Relaxed structures: C2/c Nb2O5(100) on Cmc21 Ca3Ti2O7(110)

2 cells of Nb2O5(100) on 1 of Ca3Ti2O7(110), with [001] along [001]; the film is strained by +3.5% and −2.0% in the plane and −0.5% along its normal. The learned potential PET-MAD placed the film on the substrate, for up to three pairs of terminations. DFT then relaxed up to 6 Å on each side of the interface, with the rest of the substrate held and the rest of the film rigid, and the same atoms of each slab alone.

The interface (24 Ca, 24 Nb, 116 O and 16 Ti atoms), relaxed in r2SCAN+rVV10:
180
Lattice="5.4357 0 0 0 10.0736 0 0 0 53.76" pbc="T T F"
O 0.667 6.785 7.362
O 2.7 8.671 7.829
Ca 4.968 8.643 7.868
O 2.763 5.071 8.272
Ti 2.197 6.961 8.273
O 0.708 3.107 8.411
Ca 5.047 5.185 8.636
Ti 2.204 3.514 9.28
O 4.127 7.168 9.477
O 2.663 1.769 9.94
Ca 5.004 1.819 9.893
O 1.423 7.282 9.913
O 5.378 9.631 9.855
Ca 2.334 9.5 10.123
O 4.097 4.009 10.375
O 1.399 4.239 10.754
Ti 5.169 7.887 10.857
Ca 2.708 6.074 11.412
O 5.124 6.192 11.793
Ti 5.159 4.228 11.886
O 3.681 8.54 11.852
O 5.384 2.287 12.091
Ca 2.317 2.562 12.279
O 0.963 8.607 12.288
Ca 5.029 0.264 13.043
O 3.668 4.311 13.055
O 2.615 0.53 13.274
O 0.95 4.424 13.461
Ti 2.49 8.676 13.458
O 2.432 6.715 13.609
Ca 5.433 6.824 14
Ti 2.49 4.958 14.493
O 4.092 8.699 14.638
Ca 5.029 3.321 14.995
O 1.375 8.811 15.041
O 5.333 1.073 15.226
O 2.615 3.212 15.33
O 4.092 5.548 15.515
Ca 2.311 0.964 15.561
O 1.375 5.66 15.918
Ti 5.208 9.401 16.063
Ca 2.715 7.535 16.555
O 5.15 7.644 16.946
Ti 5.208 5.682 17.098
O 3.668 9.935 17.095
O 5.333 3.755 17.282
Ca 2.311 4.021 17.513
O 0.95 10.048 17.501
Ca 5.029 1.711 18.245
O 3.668 5.758 18.257
O 2.615 1.977 18.476
Ti 2.49 0.05 18.66
O 0.95 5.871 18.663
O 2.432 8.162 18.811
Ca 5.433 8.271 19.202
Ti 2.49 6.405 19.695
O 4.092 0.072 19.84
O 1.375 0.184 20.243
Ca 5.029 4.768 20.197
O 5.333 2.52 20.428
O 2.615 4.659 20.532
O 4.092 6.995 20.717
Ca 2.311 2.412 20.763
O 1.375 7.107 21.119
Ti 5.208 0.774 21.265
Ca 2.715 8.982 21.758
O 5.15 9.091 22.149
O 3.668 1.308 22.297
Ti 5.208 7.13 22.3
O 5.333 5.202 22.484
O 0.93 1.42 22.728
Ca 2.312 5.488 22.723
Ca 4.974 3.148 23.395
O 3.662 7.225 23.408
O 2.607 3.399 23.657
Ti 2.411 1.473 23.891
O 0.964 7.33 23.861
O 2.445 9.606 23.967
Ca 0.022 9.688 24.359
Ti 2.539 7.907 24.89
O 4.103 1.5 25.006
Ca 5.068 6.173 25.366
O 1.375 1.628 25.501
O 2.638 6.045 25.58
O 5.337 3.905 25.668
O 4.243 8.373 25.781
Ca 2.209 3.811 25.85
O 1.386 8.65 26.255
Ti 4.933 2.206 26.419
O 3.433 2.729 27.43
Ti 5.286 8.554 27.426
Ca 2.468 0.421 27.463
O 5.165 0.638 27.493
O 0.143 6.761 27.726
Ca 2.5 6.357 27.775
O 3.455 8.373 28.124
O 1.347 4.519 28.784
O 3.929 4.99 28.985
O 1.01 9.264 29.028
O 1.69 1.861 29.309
Nb 2.924 3.294 29.504
O 3.705 0.127 29.659
Nb 0.119 5.697 29.703
Nb 0.01 0.743 29.758
O 4.596 2.52 29.87
O 1.747 6.887 29.938
Nb 2.976 8.335 30.023
O 4.492 7.335 30.285
O 2.607 3.768 31.354
O 0.004 5.094 31.496
O 0.168 0.216 31.573
O 2.731 9.121 31.754
O 3.531 1.723 32.889
O 3.515 6.728 32.907
O 0.793 7.341 32.884
O 0.799 2.338 32.951
Nb 2.276 3.312 33.196
Nb 4.971 0.72 33.306
Nb 4.984 5.752 33.258
Nb 2.225 8.331 33.363
O 4.123 4.164 34.033
O 1.429 4.901 34.033
O 4.135 9.201 34.089
O 1.379 9.935 34.1
O 5.152 1.636 35.183
O 2.437 2.369 35.182
O 5.152 6.673 35.183
O 2.437 7.405 35.182
Nb 1.591 0.767 35.961
Nb 4.302 3.219 35.967
Nb 1.591 5.803 35.961
Nb 4.302 8.255 35.967
O 0.309 4.232 36.343
O 0.309 9.268 36.343
O 3.032 4.816 36.353
O 3.032 9.853 36.353
O 1.122 1.432 37.694
O 3.824 2.567 37.695
O 1.122 6.469 37.694
O 3.824 7.604 37.695
O 1.902 4.221 39.033
O 4.623 4.813 39.044
O 1.902 9.258 39.033
O 4.623 9.85 39.044
Nb 0.633 0.782 39.42
Nb 3.342 3.236 39.423
Nb 0.633 5.819 39.42
Nb 3.342 8.273 39.423
O 2.5 1.637 40.206
O 5.224 2.37 40.203
O 2.5 6.674 40.206
O 5.224 7.407 40.203
O 3.526 4.155 41.319
O 0.812 4.887 41.318
O 3.526 9.191 41.319
O 0.812 9.924 41.318
Nb 2.69 0.719 42.09
Nb 5.411 3.286 42.084
Nb 2.69 5.756 42.09
Nb 5.411 8.323 42.084
O 4.143 1.694 42.481
O 1.428 2.314 42.488
O 4.143 6.731 42.481
O 1.428 7.351 42.488
O 2.217 0.113 43.842
O 4.933 3.896 43.834
O 2.217 5.15 43.842
O 4.933 8.933 43.834
Nb 4.87 3.369 45.639
Nb 4.87 8.406 45.639
Nb 2.155 0.631 45.65
Nb 2.155 5.668 45.65
O 0.734 1.938 45.754
O 3.441 2.118 45.756
O 0.734 6.975 45.754
O 3.441 7.155 45.756
O 0.912 4.443 46.395
O 3.641 4.653 46.385
O 0.912 9.48 46.395
O 3.641 9.69 46.385

The strained slab of C2/c Nb2O5(100) alone (24 Nb and 60 O atoms), relaxed in r2SCAN+rVV10:
84
Lattice="5.4357 0 0 0 10.0736 0 0 0 30.72" pbc="T T F"
O 1.304 4.463 6.663
O 4.015 4.585 6.669
O 1.409 9.426 6.69
O 4.122 9.693 6.689
O 1.521 1.925 7.155
O 4.25 7.125 7.156
Nb 0.104 0.62 7.414
Nb 2.814 3.343 7.412
Nb 0.087 5.656 7.404
Nb 2.818 8.377 7.423
O 4.251 2.094 7.535
O 1.528 6.948 7.532
O 0.07 0.084 9.231
O 2.665 3.895 9.217
O 5.386 5.112 9.214
O 2.793 8.923 9.235
O 3.53 1.682 10.576
O 0.806 2.287 10.598
O 3.525 6.717 10.596
O 0.813 7.323 10.577
Nb 4.984 0.693 10.963
Nb 2.265 3.273 10.967
Nb 4.982 5.728 10.966
Nb 2.268 8.309 10.964
O 4.126 4.133 11.74
O 1.411 4.876 11.738
O 4.134 9.175 11.746
O 1.419 9.908 11.742
O 5.152 1.62 12.862
O 2.438 2.352 12.861
O 5.152 6.657 12.862
O 2.438 7.389 12.861
Nb 1.592 0.75 13.64
Nb 4.303 3.202 13.646
Nb 1.592 5.787 13.64
Nb 4.303 8.239 13.646
O 0.309 4.215 14.021
O 3.033 4.8 14.032
O 0.309 9.252 14.021
O 3.033 9.837 14.032
O 1.123 1.416 15.373
O 3.825 2.551 15.374
O 1.123 6.453 15.373
O 3.825 7.588 15.374
O 1.903 4.205 16.712
O 4.624 4.797 16.723
O 1.903 9.242 16.712
O 4.624 9.834 16.723
Nb 0.633 0.766 17.099
Nb 3.343 3.219 17.102
Nb 0.633 5.803 17.099
Nb 3.343 8.256 17.102
O 2.501 1.621 17.885
O 5.224 2.354 17.882
O 2.501 6.658 17.885
O 5.224 7.391 17.882
O 3.526 4.138 18.998
O 0.812 4.871 18.997
O 3.526 9.175 18.998
O 0.812 9.907 18.997
Nb 2.691 0.703 19.769
Nb 5.412 3.27 19.763
Nb 2.691 5.739 19.769
Nb 5.412 8.307 19.763
O 4.144 1.678 20.16
O 1.428 2.298 20.166
O 4.144 6.715 20.16
O 1.428 7.335 20.166
O 2.217 0.097 21.521
O 4.934 3.88 21.513
O 2.217 5.134 21.521
O 4.934 8.916 21.513
Nb 2.156 0.615 23.329
Nb 4.87 3.353 23.319
Nb 2.156 5.651 23.329
Nb 4.87 8.39 23.319
O 0.735 1.922 23.433
O 3.442 2.102 23.435
O 0.735 6.959 23.433
O 3.442 7.139 23.435
O 0.912 4.427 24.074
O 3.642 4.637 24.064
O 0.912 9.463 24.074
O 3.642 9.673 24.064
